Relaxed structures: Fm-3m PbS(110) on F-43m InP(110)

1 cell of PbS(110) on 1 of InP(110), with [1-10] along [1-10]; the film is strained by −1.0% and −1.0% in the plane and +1.0% along its normal. The learned potential PET-MAD placed the film on the substrate, for up to three pairs of terminations. DFT then relaxed up to 6 Å on each side of the interface, with the rest of the substrate held and the rest of the film rigid, and the same atoms of each slab alone.

The interface (11 In, 11 P, 11 Pb and 11 S atoms), relaxed in r2SCAN+rVV10:
44
Lattice="4.162 0 0 0 5.886 0 0 0 57.6" pbc="T T F"
P 2.079 4.235 6.605
In 4.16 5.468 7.266
In 2.084 2.93 8.825
P 0.002 1.466 8.925
P 2.082 4.383 10.959
In 0.002 5.865 11.019
P 0 1.472 13.065
In 2.081 2.943 13.065
In 0 0 15.146
P 2.081 4.415 15.146
P 0 1.472 17.227
In 2.081 2.943 17.227
In 0 0 19.308
P 2.081 4.415 19.308
P 0 1.472 21.389
In 2.081 2.943 21.389
P 2.084 4.406 23.473
In 0.003 5.872 23.455
P 0.005 1.496 25.511
In 2.086 2.963 25.583
In 0.007 5.795 27.46
P 2.088 4.297 27.719
S 0.012 0.737 29.892
Pb 0.014 3.512 29.947
Pb 2.094 0.595 31.939
S 2.092 3.573 31.983
S 0.012 0.638 34.101
Pb 0.012 3.546 34.132
Pb 2.092 0.62 36.219
S 2.092 3.563 36.219
S 0.012 0.62 38.341
Pb 0.012 3.563 38.341
Pb 2.092 0.62 40.463
S 2.092 3.563 40.463
S 0.012 0.62 42.586
Pb 0.012 3.563 42.586
Pb 2.092 0.62 44.708
S 2.092 3.563 44.708
S 0.015 0.582 46.715
Pb 0.01 3.593 46.744
Pb 2.092 0.636 49.058
S 2.092 3.561 49.132
S 0.009 0.518 50.92
Pb 0.012 3.739 50.999

The strained slab of Fm-3m PbS(110) alone (11 Pb and 11 S atoms), relaxed in r2SCAN+rVV10:
22
Lattice="4.162 0 0 0 5.886 0 0 0 34.56" pbc="T T F"
Pb 0.023 3.369 6.744
S 0.023 0.704 6.823
S 2.102 3.545 8.609
Pb 2.102 0.592 8.684
S 0.015 0.674 11.022
Pb 0.004 3.502 10.995
Pb 2.093 0.603 13.036
S 2.093 3.546 13.036
S 0.012 0.603 15.158
Pb 0.012 3.546 15.158
Pb 2.093 0.603 17.28
S 2.093 3.546 17.28
S 0.012 0.603 19.403
Pb 0.012 3.546 19.403
Pb 2.093 0.603 21.525
S 2.093 3.546 21.525
S 0.016 0.565 23.532
Pb 0.011 3.576 23.561
Pb 2.093 0.619 25.875
S 2.093 3.544 25.949
S 0.01 0.501 27.737
Pb 0.012 3.721 27.816
